Relaxed structures from a DFT study of SiH2 adsorbed on Rh(211)

They can include metastable forms and reference structures, such as a clean host or a free molecule. Learned potentials proposed many of the starting structures, and made any amorphous part.

A slab (H2Rh72Si), relaxed in rev-vdW-DF2 with the first 36 atoms held:
75
Lattice="10.4379 0 0 -2.0876 10.227 0 0 0 22.5" pbc="T T F"
Rh 9.394 0.852 6
Rh 7.307 2.557 6
Rh 5.219 4.261 6
Rh 3.131 5.966 6
Rh 1.044 7.67 6
Rh -1.044 9.375 6
Rh 3.479 0 6.778
Rh 1.392 1.704 6.778
Rh -0.696 3.409 6.778
Rh 7.654 5.114 6.778
Rh 5.567 6.818 6.778
Rh 3.479 8.523 6.778
Rh 5.915 0.852 7.556
Rh 3.827 2.557 7.556
Rh 1.74 4.261 7.556
Rh -0.348 5.966 7.556
Rh 8.002 7.67 7.556
Rh 5.915 9.375 7.556
Rh 0 0 8.334
Rh 8.35 1.704 8.334
Rh 6.263 3.409 8.334
Rh 4.175 5.114 8.334
Rh 2.088 6.818 8.334
Rh 0 8.523 8.334
Rh 2.436 0.852 9.112
Rh 0.348 2.557 9.112
Rh 8.698 4.261 9.112
Rh 6.611 5.966 9.112
Rh 4.523 7.67 9.112
Rh 2.436 9.375 9.112
Rh 6.959 0 9.89
Rh 4.871 1.704 9.89
Rh 2.783 3.409 9.89
Rh 0.696 5.114 9.89
Rh -1.392 6.818 9.89
Rh 6.959 8.523 9.89
Rh 5.23 4.242 10.619
Rh 3.111 5.972 10.619
Rh 9.39 0.842 10.656
Rh 7.302 2.541 10.651
Rh 1.03 7.662 10.651
Rh -1.053 9.368 10.656
Rh 1.372 1.679 11.403
Rh 9.723 3.389 11.407
Rh 7.63 5.093 11.422
Rh 5.553 6.8 11.403
Rh 3.464 8.495 11.422
Rh 1.376 10.205 11.406
Rh 5.919 0.848 12.18
Rh 3.818 2.551 12.182
Rh 1.736 4.252 12.182
Rh -0.352 5.969 12.179
Rh 7.982 7.656 12.192
Rh 5.905 9.351 12.192
Rh 4.151 5.084 12.864
Rh 8.357 1.696 13.04
Rh 6.283 3.382 13.018
Rh 2.057 6.833 13.018
Rh -0.009 8.527 13.041
Rh 0.001 0 13.053
Rh 2.43 0.877 13.712
Rh 0.373 2.557 13.712
Rh 8.709 4.248 13.705
Rh 2.42 9.384 13.705
Rh 6.593 5.916 13.848
Rh 4.478 7.643 13.849
Rh 4.853 1.677 14.422
Rh 0.673 5.091 14.421
Rh 9.029 6.777 14.422
Rh 6.95 8.513 14.431
Rh 4.834 10.203 14.421
Rh 2.88 3.528 14.501
Si 4.439 5.438 15.096
H 6.164 5.477 15.434
H 4.133 7.138 15.434

A slab (H2Rh72Si), relaxed in rev-vdW-DF2 with the first 36 atoms held:
75
Lattice="10.4379 0 0 -2.0876 10.227 0 0 0 22.5" pbc="T T F"
Rh 9.394 0.852 6
Rh 7.307 2.557 6
Rh 5.219 4.261 6
Rh 3.131 5.966 6
Rh 1.044 7.67 6
Rh -1.044 9.375 6
Rh 3.479 0 6.778
Rh 1.392 1.704 6.778
Rh -0.696 3.409 6.778
Rh 7.654 5.114 6.778
Rh 5.567 6.818 6.778
Rh 3.479 8.523 6.778
Rh 5.915 0.852 7.556
Rh 3.827 2.557 7.556
Rh 1.74 4.261 7.556
Rh -0.348 5.966 7.556
Rh 8.002 7.67 7.556
Rh 5.915 9.375 7.556
Rh 0 0 8.334
Rh 8.35 1.704 8.334
Rh 6.263 3.409 8.334
Rh 4.175 5.114 8.334
Rh 2.088 6.818 8.334
Rh 0 8.523 8.334
Rh 2.436 0.852 9.112
Rh 0.348 2.557 9.112
Rh 8.698 4.261 9.112
Rh 6.611 5.966 9.112
Rh 4.523 7.67 9.112
Rh 2.436 9.375 9.112
Rh 6.959 0 9.89
Rh 4.871 1.704 9.89
Rh 2.783 3.409 9.89
Rh 0.696 5.114 9.89
Rh -1.392 6.818 9.89
Rh 6.959 8.523 9.89
Rh 5.218 4.236 10.621
Rh 3.122 5.954 10.636
Rh 1.019 7.665 10.621
Rh 9.384 0.84 10.652
Rh 7.299 2.538 10.654
Rh -1.061 9.364 10.654
Rh 1.372 1.685 11.409
Rh 9.727 3.385 11.409
Rh 7.636 5.09 11.402
Rh 5.542 6.797 11.415
Rh 3.463 8.494 11.415
Rh 1.373 10.204 11.402
Rh 5.919 0.852 12.178
Rh 3.824 2.561 12.195
Rh 1.738 4.26 12.188
Rh -0.343 5.963 12.195
Rh 8.002 7.674 12.178
Rh 5.902 9.359 12.187
Rh 10.431 -0.001 13.046
Rh 8.351 1.698 13.046
Rh 6.275 3.402 13.026
Rh 4.224 5.091 12.985
Rh 2.056 6.861 12.985
Rh -0.01 8.533 13.026
Rh 2.417 0.836 13.698
Rh 0.35 2.56 13.715
Rh 8.686 4.24 13.698
Rh 6.625 5.957 13.704
Rh 2.424 9.387 13.704
Rh 4.481 7.619 13.84
Rh 4.845 1.656 14.441
Rh 9.004 6.783 14.441
Rh 6.922 8.473 14.419
Rh 4.83 10.181 14.419
Rh 2.799 3.417 14.5
Rh 0.7 5.13 14.5
Si 3.013 5.82 14.878
H 4.055 2.781 15.542
H -0.173 6.234 15.542

A slab (H2Rh72Si), relaxed in rev-vdW-DF2 with the first 36 atoms held:
75
Lattice="10.4379 0 0 -2.0876 10.227 0 0 0 22.5" pbc="T T F"
Rh 9.394 0.852 6
Rh 7.307 2.557 6
Rh 5.219 4.261 6
Rh 3.131 5.966 6
Rh 1.044 7.67 6
Rh -1.044 9.375 6
Rh 3.479 0 6.778
Rh 1.392 1.704 6.778
Rh -0.696 3.409 6.778
Rh 7.654 5.114 6.778
Rh 5.567 6.818 6.778
Rh 3.479 8.523 6.778
Rh 5.915 0.852 7.556
Rh 3.827 2.557 7.556
Rh 1.74 4.261 7.556
Rh -0.348 5.966 7.556
Rh 8.002 7.67 7.556
Rh 5.915 9.375 7.556
Rh 0 0 8.334
Rh 8.35 1.704 8.334
Rh 6.263 3.409 8.334
Rh 4.175 5.114 8.334
Rh 2.088 6.818 8.334
Rh 0 8.523 8.334
Rh 2.436 0.852 9.112
Rh 0.348 2.557 9.112
Rh 8.698 4.261 9.112
Rh 6.611 5.966 9.112
Rh 4.523 7.67 9.112
Rh 2.436 9.375 9.112
Rh 6.959 0 9.89
Rh 4.871 1.704 9.89
Rh 2.783 3.409 9.89
Rh 0.696 5.114 9.89
Rh -1.392 6.818 9.89
Rh 6.959 8.523 9.89
Rh 7.306 2.531 10.621
Rh 5.209 4.249 10.636
Rh 3.107 5.96 10.621
Rh 9.386 0.834 10.654
Rh 1.027 7.659 10.654
Rh -1.054 9.362 10.651
Rh 1.377 1.681 11.409
Rh 9.723 3.386 11.402
Rh 7.63 5.092 11.415
Rh 5.551 6.79 11.415
Rh 3.46 8.499 11.402
Rh 1.372 10.208 11.409
Rh 5.911 0.856 12.196
Rh 3.826 2.555 12.188
Rh 1.744 4.258 12.196
Rh -0.349 5.97 12.178
Rh 7.989 7.654 12.187
Rh 5.919 9.375 12.178
Rh 8.362 1.697 13.026
Rh 6.311 3.386 12.985
Rh 4.143 5.156 12.985
Rh 2.078 6.828 13.026
Rh -0.007 8.522 13.045
Rh -2.087 10.22 13.045
Rh 2.438 0.855 13.715
Rh 0.336 2.536 13.698
Rh 8.713 4.253 13.704
Rh 4.512 7.683 13.704
Rh 2.417 9.359 13.698
Rh 6.568 5.914 13.84
Rh 0.653 5.079 14.441
Rh 9.009 6.769 14.419
Rh 6.918 8.476 14.419
Rh 4.846 10.178 14.441
Rh 4.886 1.712 14.5
Rh 2.788 3.425 14.5
Si 5.1 4.116 14.878
H 6.139 1.074 15.543
H 1.912 4.526 15.543
